Relaxed structures from a DFT study of ScCp2Cl adsorbed on Sc/Si-terminated ScSi(010) (axes c < a < b)

They can include metastable forms and reference structures, such as a clean host or a free molecule. Learned potentials proposed many of the starting structures, and made any amorphous part.

A slab (C10ClH10Sc45Si44), relaxed in rev-vdW-DF2 with the first 44 atoms held:
110
Lattice="13.552 0 0 -4.034 11.804 0 0 0 27.5" pbc="T T F"
Sc 0.741 0.536 6
Sc 8.998 1.61 6
Sc 3.703 2.683 6
Sc 11.96 3.756 6
Sc 6.666 4.829 6
Sc 1.371 5.902 6
Sc 9.628 6.975 6
Sc 4.334 8.048 6
Sc -0.961 9.121 6
Sc 7.296 10.194 6
Sc 2.001 11.267 6
Si 3.388 0 6.562
Si 11.645 1.073 6.562
Si 6.35 2.146 6.562
Si 1.056 3.219 6.562
Si 9.313 4.292 6.562
Si 4.018 5.365 6.562
Si -1.276 6.439 6.562
Si 6.981 7.512 6.562
Si 1.686 8.585 6.562
Si 9.943 9.658 6.562
Si 4.649 10.731 6.562
Si 10.164 0 8.182
Si 4.869 1.073 8.182
Si -0.425 2.146 8.182
Si 7.832 3.219 8.182
Si 2.537 4.292 8.182
Si 10.794 5.365 8.182
Si 5.5 6.439 8.182
Si 0.205 7.512 8.182
Si 8.462 8.585 8.182
Si 3.167 9.658 8.182
Si -2.127 10.731 8.182
Sc 7.517 0.536 8.744
Sc 2.222 1.61 8.744
Sc 10.479 2.683 8.744
Sc 5.184 3.756 8.744
Sc -0.11 4.829 8.744
Sc 8.147 5.902 8.744
Sc 2.852 6.975 8.744
Sc -2.442 8.048 8.744
Sc 5.815 9.121 8.744
Sc 0.52 10.194 8.744
Sc 8.777 11.267 8.744
Sc 4.871 1.076 10.93
Sc -0.428 2.14 10.934
Sc 7.826 3.22 10.937
Sc 10.795 5.358 10.941
Sc 5.497 6.441 10.933
Sc 8.472 8.584 10.937
Sc 3.181 9.662 10.934
Sc -2.126 10.731 10.934
Sc 6.134 11.8 10.937
Sc 2.529 4.299 10.959
Sc 0.208 7.508 10.958
Si 7.519 0.536 11.491
Si 2.219 1.612 11.496
Si 10.481 2.679 11.484
Si 5.182 3.76 11.488
Si -0.107 4.827 11.521
Si 8.146 5.902 11.492
Si 2.838 6.985 11.525
Si -2.435 8.041 11.503
Si 5.821 9.117 11.482
Si 0.529 10.194 11.496
Si 8.782 11.268 11.494
Si 3.715 2.667 13.112
Si 11.959 3.717 13.127
Si 4.363 8.05 13.123
Si -0.952 9.134 13.124
Si 2.007 11.269 13.141
Si 0.746 0.543 13.171
Si 8.998 1.602 13.162
Si 6.655 4.83 13.165
Si 1.353 5.909 13.215
Si 9.629 6.975 13.156
Si 7.298 10.19 13.161
Sc 3.393 0.004 13.564
Sc 11.645 1.066 13.569
Sc 6.348 2.143 13.559
Sc 9.303 4.282 13.555
Sc 3.999 5.38 13.601
Sc 6.985 7.509 13.566
Sc 9.949 9.665 13.562
Sc 4.651 10.723 13.575
Sc 1.076 3.228 13.658
Sc -1.273 6.428 13.677
Sc 1.719 8.582 13.713
H 11.567 5.108 15.34
H 4.256 4.259 15.382
H -1.439 7.873 15.479
H 2.18 2.701 15.736
C 3.386 4.59 15.987
C -1.408 5.672 16.091
Sc 1.131 5.889 16.096
Cl 2.124 8.335 16.146
C -1.129 7.073 16.167
C 2.301 3.669 16.251
C 3.494 5.458 17.107
H 4.202 6.277 17.208
C -0.975 5.075 17.296
C -0.528 7.319 17.431
H -1.079 4.022 17.538
C 1.797 3.974 17.541
H -0.188 8.287 17.786
C 2.511 5.095 18.047
H 1.02 3.426 18.064
C -0.451 6.099 18.127
H 2.344 5.585 19.004
H -0.046 5.962 19.126

A slab (C10ClH10Sc45Si44), relaxed in rev-vdW-DF2 with the first 44 atoms held:
110
Lattice="13.552 0 0 -4.034 11.804 0 0 0 27.5" pbc="T T F"
Sc 0.741 0.536 6
Sc 8.998 1.61 6
Sc 3.703 2.683 6
Sc 11.96 3.756 6
Sc 6.666 4.829 6
Sc 1.371 5.902 6
Sc 9.628 6.975 6
Sc 4.334 8.048 6
Sc -0.961 9.121 6
Sc 7.296 10.194 6
Sc 2.001 11.267 6
Si 3.388 0 6.562
Si 11.645 1.073 6.562
Si 6.35 2.146 6.562
Si 1.056 3.219 6.562
Si 9.313 4.292 6.562
Si 4.018 5.365 6.562
Si -1.276 6.439 6.562
Si 6.981 7.512 6.562
Si 1.686 8.585 6.562
Si 9.943 9.658 6.562
Si 4.649 10.731 6.562
Si 10.164 0 8.182
Si 4.869 1.073 8.182
Si -0.425 2.146 8.182
Si 7.832 3.219 8.182
Si 2.537 4.292 8.182
Si 10.794 5.365 8.182
Si 5.5 6.439 8.182
Si 0.205 7.512 8.182
Si 8.462 8.585 8.182
Si 3.167 9.658 8.182
Si -2.127 10.731 8.182
Sc 7.517 0.536 8.744
Sc 2.222 1.61 8.744
Sc 10.479 2.683 8.744
Sc 5.184 3.756 8.744
Sc -0.11 4.829 8.744
Sc 8.147 5.902 8.744
Sc 2.852 6.975 8.744
Sc -2.442 8.048 8.744
Sc 5.815 9.121 8.744
Sc 0.52 10.194 8.744
Sc 8.777 11.267 8.744
Sc 4.865 1.074 10.938
Sc 7.827 3.212 10.938
Sc 2.533 4.295 10.929
Sc 5.51 6.44 10.936
Sc 0.214 7.514 10.935
Sc 8.463 8.585 10.939
Sc 3.17 9.658 10.938
Sc -2.128 10.731 10.932
Sc 6.126 11.8 10.939
Sc -0.434 2.151 10.958
Sc 10.8 5.363 10.955
Si 7.519 0.535 11.494
Si 2.218 1.614 11.488
Si 10.479 2.677 11.512
Si 5.177 3.756 11.49
Si -0.121 4.836 11.523
Si 8.155 5.901 11.498
Si 2.858 6.973 11.479
Si -2.437 8.045 11.508
Si 5.819 9.123 11.495
Si 0.521 10.194 11.492
Si 8.773 11.27 11.498
Si 0.753 0.526 13.113
Si 6.658 4.83 13.145
Si 1.402 5.903 13.115
Si -0.957 9.122 13.146
Si 8.987 1.589 13.157
Si 3.688 2.687 13.164
Si 11.934 3.766 13.21
Si 9.638 6.977 13.152
Si 4.334 8.045 13.16
Si 7.299 10.202 13.173
Si 1.999 11.262 13.164
Sc 6.338 2.142 13.559
Sc 1.028 3.236 13.609
Sc 9.312 4.275 13.607
Sc 4.019 5.365 13.564
Sc 6.986 7.517 13.563
Sc 1.688 8.576 13.574
Sc 9.947 9.664 13.567
Sc 4.646 10.725 13.57
Sc -0.652 11.803 13.561
Sc 11.655 1.088 13.654
Sc -1.235 6.429 13.713
H 8.353 4.947 15.393
H 12.775 0.549 15.534
H 1.247 2.204 15.472
C 0.316 2.455 16.021
C 12.779 1.5 16.104
Sc 11.655 3.756 16.093
C 9.152 4.581 16.071
Cl -0.76 6.139 16.134
H 8.666 2.394 16.327
C 9.16 3.289 16.7
H 10.017 6.534 16.711
C 9.857 5.479 16.916
C 0.326 3.194 17.24
C 12.178 1.66 17.377
H 1.018 3.996 17.488
H 11.354 1.06 17.755
C 9.877 3.413 17.9
C 10.335 4.758 18.024
C -0.711 2.711 18.061
H 10.038 2.623 18.627
H 10.93 5.164 18.839
H -0.963 3.091 19.048

A slab (C10ClH10Sc45Si44), relaxed in rev-vdW-DF2 with the first 44 atoms held:
110
Lattice="13.552 0 0 -4.034 11.804 0 0 0 27.5" pbc="T T F"
Sc 0.741 0.536 6
Sc 8.998 1.61 6
Sc 3.703 2.683 6
Sc 11.96 3.756 6
Sc 6.666 4.829 6
Sc 1.371 5.902 6
Sc 9.628 6.975 6
Sc 4.334 8.048 6
Sc -0.961 9.121 6
Sc 7.296 10.194 6
Sc 2.001 11.267 6
Si 3.388 0 6.562
Si 11.645 1.073 6.562
Si 6.35 2.146 6.562
Si 1.056 3.219 6.562
Si 9.313 4.292 6.562
Si 4.018 5.365 6.562
Si -1.276 6.439 6.562
Si 6.981 7.512 6.562
Si 1.686 8.585 6.562
Si 9.943 9.658 6.562
Si 4.649 10.731 6.562
Si 10.164 0 8.182
Si 4.869 1.073 8.182
Si -0.425 2.146 8.182
Si 7.832 3.219 8.182
Si 2.537 4.292 8.182
Si 10.794 5.365 8.182
Si 5.5 6.439 8.182
Si 0.205 7.512 8.182
Si 8.462 8.585 8.182
Si 3.167 9.658 8.182
Si -2.127 10.731 8.182
Sc 7.517 0.536 8.744
Sc 2.222 1.61 8.744
Sc 10.479 2.683 8.744
Sc 5.184 3.756 8.744
Sc -0.11 4.829 8.744
Sc 8.147 5.902 8.744
Sc 2.852 6.975 8.744
Sc -2.442 8.048 8.744
Sc 5.815 9.121 8.744
Sc 0.52 10.194 8.744
Sc 8.777 11.267 8.744
Sc 10.171 0.009 10.931
Sc -0.422 2.151 10.934
Sc 7.833 3.213 10.94
Sc 2.538 4.296 10.937
Sc 10.796 5.365 10.935
Sc 5.504 6.44 10.931
Sc 0.209 7.523 10.942
Sc 8.464 8.584 10.938
Sc -2.132 10.725 10.932
Sc 4.871 1.069 10.955
Sc 3.165 9.661 10.961
Si 7.515 0.523 11.518
Si 2.223 1.611 11.5
Si 10.481 2.683 11.487
Si 5.184 3.754 11.498
Si -0.105 4.837 11.494
Si 8.148 5.899 11.492
Si 2.848 6.978 11.5
Si -2.438 8.048 11.484
Si 5.822 9.13 11.482
Si 0.522 10.206 11.529
Si 8.779 11.27 11.488
Si 0.727 0.546 13.129
Si 9.018 1.615 13.135
Si 3.704 2.692 13.147
Si 4.359 8.041 13.107
Si -0.975 9.107 13.128
Si 11.964 3.757 13.16
Si 6.669 4.826 13.158
Si 1.374 5.913 13.168
Si 9.63 6.978 13.16
Si 7.304 10.196 13.164
Si 1.993 11.274 13.246
Sc 11.649 1.076 13.563
Sc 6.353 2.123 13.626
Sc 1.058 3.227 13.57
Sc 9.321 4.295 13.562
Sc 4.024 5.368 13.562
Sc -1.281 6.436 13.562
Sc 6.982 7.51 13.562
Sc 9.952 9.664 13.575
Sc 4.659 10.734 13.588
Sc 3.365 0 13.666
Sc 1.689 8.609 13.678
H 3.169 8.358 15.316
H 6.409 3.09 15.556
H 0.367 8.523 15.658
H 8.564 1.489 16.077
C 2.578 8.897 16.076
Cl -0.756 11.738 16.12
C 6.417 2.168 16.171
Sc 1.83 11.394 16.161
C 1.17 8.92 16.294
C 7.603 1.465 16.586
H 4.419 2.371 17.149
C 5.425 1.961 17.171
C 3.206 9.493 17.199
H 4.28 9.605 17.333
C 0.941 9.505 17.567
C 7.311 0.819 17.799
H -0.032 9.664 18.023
C 2.195 9.835 18.128
C 5.959 1.118 18.157
H 8.007 0.214 18.373
H 5.434 0.766 19.042
H 2.353 10.279 19.106

A slab (C10ClH10Sc45Si44), relaxed in rev-vdW-DF2 with the first 44 atoms held:
110
Lattice="13.552 0 0 -4.034 11.804 0 0 0 27.5" pbc="T T F"
Sc 0.741 0.536 6
Sc 8.998 1.61 6
Sc 3.703 2.683 6
Sc 11.96 3.756 6
Sc 6.666 4.829 6
Sc 1.371 5.902 6
Sc 9.628 6.975 6
Sc 4.334 8.048 6
Sc -0.961 9.121 6
Sc 7.296 10.194 6
Sc 2.001 11.267 6
Si 3.388 0 6.562
Si 11.645 1.073 6.562
Si 6.35 2.146 6.562
Si 1.056 3.219 6.562
Si 9.313 4.292 6.562
Si 4.018 5.365 6.562
Si -1.276 6.439 6.562
Si 6.981 7.512 6.562
Si 1.686 8.585 6.562
Si 9.943 9.658 6.562
Si 4.649 10.731 6.562
Si 10.164 0 8.182
Si 4.869 1.073 8.182
Si -0.425 2.146 8.182
Si 7.832 3.219 8.182
Si 2.537 4.292 8.182
Si 10.794 5.365 8.182
Si 5.5 6.439 8.182
Si 0.205 7.512 8.182
Si 8.462 8.585 8.182
Si 3.167 9.658 8.182
Si -2.127 10.731 8.182
Sc 7.517 0.536 8.744
Sc 2.222 1.61 8.744
Sc 10.479 2.683 8.744
Sc 5.184 3.756 8.744
Sc -0.11 4.829 8.744
Sc 8.147 5.902 8.744
Sc 2.852 6.975 8.744
Sc -2.442 8.048 8.744
Sc 5.815 9.121 8.744
Sc 0.52 10.194 8.744
Sc 8.777 11.267 8.744
Sc 10.161 0.003 10.933
Sc -0.416 2.146 10.937
Sc 7.845 3.224 10.934
Sc 2.538 4.293 10.934
Sc 10.799 5.362 10.937
Sc 5.501 6.442 10.93
Sc 0.202 7.507 10.935
Sc 8.456 8.586 10.937
Sc -2.127 10.724 10.941
Sc 4.872 1.07 10.958
Sc 3.159 9.665 10.959
Si 7.502 0.548 11.525
Si 2.229 1.603 11.502
Si 10.485 2.679 11.482
Si 5.193 3.757 11.496
Si -0.106 4.83 11.494
Si 8.149 5.902 11.491
Si 2.849 6.979 11.497
Si -2.441 8.046 11.485
Si 5.812 9.126 11.488
Si 0.523 10.193 11.521
Si 8.776 11.268 11.492
Si 9.027 1.612 13.123
Si 3.712 2.697 13.122
Si 6.671 4.831 13.141
Si 4.345 8.034 13.112
Si -0.964 9.084 13.129
Si 0.741 0.537 13.155
Si 11.962 3.752 13.161
Si 1.376 5.909 13.171
Si 9.629 6.968 13.162
Si 7.285 10.197 13.165
Si 1.983 11.276 13.215
Sc 11.649 1.071 13.566
Sc 1.061 3.227 13.562
Sc 9.315 4.285 13.575
Sc 4.023 5.37 13.564
Sc -1.276 6.432 13.569
Sc 6.978 7.509 13.559
Sc 9.933 9.648 13.555
Sc 4.629 10.746 13.601
Sc 6.383 2.144 13.713
Sc 1.706 8.595 13.658
Sc -0.643 11.795 13.676
H -1.359 10.481 15.344
H 4.882 9.624 15.385
H 3.221 1.442 15.473
H 2.805 8.066 15.733
C 4.01 9.954 15.99
Cl 6.793 1.896 16.145
C -0.782 11.047 16.094
Sc 1.756 11.258 16.096
C 3.532 0.644 16.163
C 2.924 9.034 16.248
C 4.115 10.82 17.11
H 4.826 11.637 17.215
C -0.349 10.455 17.3
C 4.134 0.895 17.426
C 2.417 9.338 17.537
H -0.454 9.403 17.547
H 4.477 1.863 17.776
C 3.13 10.456 18.048
H 1.639 8.788 18.058
C 0.177 11.482 18.126
H 2.962 10.944 19.005
H 0.583 11.35 19.126
